Relaxed crystal structures

Cs2KMnF6 (I4/mmm), relaxed in r2SCAN+rVV10:
{"group": "I4/mmm", "cell": {"a": 6.235, "c": 9.253}, "sites": [["Cs", "4d", 0, 0.5, 0.25], ["K", "2b", 0, 0, 0.5], ["Mn", "2a", 0, 0, 0], ["F", "8h", 0.2117, 0.2117, 0], ["F", "4e", 0, 0, 0.2264]]}

Cs2CuMnF6 (I4/mmm), relaxed in r2SCAN+rVV10:
{"group": "I4/mmm", "cell": {"a": 5.803, "c": 9.395}, "sites": [["Cs", "4d", 0, 0.5, 0.25], ["Cu", "2b", 0, 0, 0.5], ["Mn", "2a", 0, 0, 0], ["F", "8h", 0.262, 0.262, 0], ["F", "4e", 0, 0, 0.2093]]}

Cs2CuMnF6 (I4/mmm), relaxed in r2SCAN+rVV10:
{"group": "I4/mmm", "cell": {"a": 6.094, "c": 8.289}, "sites": [["Cs", "4d", 0, 0.5, 0.25], ["Cu", "2a", 0, 0, 0], ["Mn", "2b", 0, 0, 0.5], ["F", "4e", 0, 0, 0.2326], ["F", "8h", 0.2683, 0.2683, 0]]}

Cs2NaMnCl6 (I4/mmm), relaxed in r2SCAN+rVV10:
{"group": "I4/mmm", "cell": {"a": 7.169, "c": 10.516}, "sites": [["Cs", "4d", 0, 0.5, 0.25], ["Na", "2b", 0, 0, 0.5], ["Mn", "2a", 0, 0, 0], ["Cl", "8h", 0.2273, 0.2273, 0], ["Cl", "4e", 0, 0, 0.2458]]}

Cs2CoMnF6 (I4/mmm), relaxed in r2SCAN+rVV10:
{"group": "I4/mmm", "cell": {"a": 5.958, "c": 8.606}, "sites": [["Cs", "4d", 0, 0.5, 0.25], ["Co", "2b", 0, 0, 0.5], ["Mn", "2a", 0, 0, 0], ["F", "8h", 0.2583, 0.2583, 0], ["F", "4e", 0, 0, 0.2437]]}

Cs2CoMnF6 (Fm-3m), relaxed in r2SCAN+rVV10:
{"group": "Fm-3m", "cell": {"a": 8.482}, "sites": [["Cs", "8c", 0.25, 0.25, 0.25], ["Co", "4b", 0.5, 0.5, 0.5], ["Mn", "4a", 0, 0, 0], ["F", "24e", 0.2536, 0, 0]]}
